Relaxed crystal structures

HoScS3 (Pnma), relaxed in r2SCAN:
{"group": "Pnma", "cell": {"a": 6.975, "b": 9.511, "c": 6.353}, "sites": [["Ho", "4c", 0.1008, 0.25, 0.4585], ["Sc", "4a", 0, 0, 0], ["S", "4c", 0.4504, 0.25, 0.6467], ["S", "8d", 0.1843, 0.5722, 0.6761]]}

MgHfS3 (R3c), relaxed in r2SCAN:
{"group": "R3c", "cell": {"a": 6.415, "c": 17.456}, "sites": [["Mg", "6a", 0, 0, 0.355], ["Hf", "6a", 0, 0, 0.1613], ["S", "18b", 0.3056, -0.0125, 0.254]]}

AlBS3 (Cc), relaxed in r2SCAN:
{"group": "Cc", "cell": {"a": 10.774, "b": 6.135, "c": 6.453, "beta": 120.89}, "sites": [["Al", "4a", 0.125, 0.099, 0.378], ["B", "4a", 0.4695, 0.057, 0.3989], ["S", "4a", -0.0066, 0.1271, -0.0273], ["S", "4a", 0.3515, 0.0547, 0.0335], ["S", "4a", 0.6456, 0.0865, 0.0514]]}

BeSiS3 (C2221), relaxed in r2SCAN:
{"group": "C222_1", "cell": {"a": 5.153, "b": 14.204, "c": 4.975}, "sites": [["Be", "4b", 0, 0.2486, 0.25], ["Si", "4b", 0, 0.9169, 0.25], ["S", "4a", 0.7524, 0, 0], ["S", "8c", 0.2491, 0.8321, 0.0074]]}

BeSiS3 (P42/mcm), relaxed in r2SCAN:
{"group": "P4_2/mcm", "cell": {"a": 4.981, "c": 14.968}, "sites": [["Be", "4e", 0, 0.5, 0.25], ["Si", "4g", 0, 0, 0.0918], ["S", "4i", 0.2306, 0.2306, 0], ["S", "8o", 0.2568, 0.2568, 0.3305]]}

BeSiS3 (I-42d), relaxed in r2SCAN:
{"group": "I-42d", "cell": {"a": 5.062, "c": 28.323}, "sites": [["Be", "4a", 0, 0, 0], ["Be", "4b", 0, 0, 0.5], ["Si", "8c", 0, 0, 0.1662], ["S", "8d", 0.2513, 0.25, 0.125], ["S", "16e", 0.249, 0.7428, 0.0412]]}

ZnSiS3 (P42/mnm), relaxed in r2SCAN:
{"group": "P4_2/mnm", "cell": {"a": 5.359, "c": 15.428}, "sites": [["Zn", "4d", 0, 0.5, 0.25], ["Si", "4e", 0, 0, 0.0885], ["S", "4g", 0.2163, 0.7837, 0], ["S", "8j", 0.2391, 0.2391, 0.162]]}

BeSiS3 (Pmna), relaxed in r2SCAN:
{"group": "Pmna", "cell": {"a": 30.834, "b": 5.01, "c": 5.001}, "sites": [["Be", "4f", 0.2111, 0.5, 0], ["Be", "4e", 0.2882, 0, 0], ["Si", "4e", 0.045, 0, 0], ["Si", "4e", 0.1345, 0, 0], ["S", "4h", 0, 0.228, 0.2283], ["S", "8i", 0.0898, 0.2292, 0.7713], ["S", "8i", 0.1727, 0.2522, 0.2539], ["S", "4g", 0.25, 0.7441, 0.25]]}

BeSiS3 (P-42m), relaxed in r2SCAN:
{"group": "P-42m", "cell": {"a": 5.034, "c": 15.023}, "sites": [["Be", "4m", 0, 0.5, 0.1579], ["Si", "1a", 0, 0, 0], ["Si", "2h", 0.5, 0.5, 0.3163], ["Si", "1b", 0.5, 0.5, 0.5], ["S", "4n", 0.2478, 0.2478, 0.0798], ["S", "4n", 0.2513, 0.2513, 0.7635], ["S", "4n", 0.2722, 0.2722, 0.408]]}
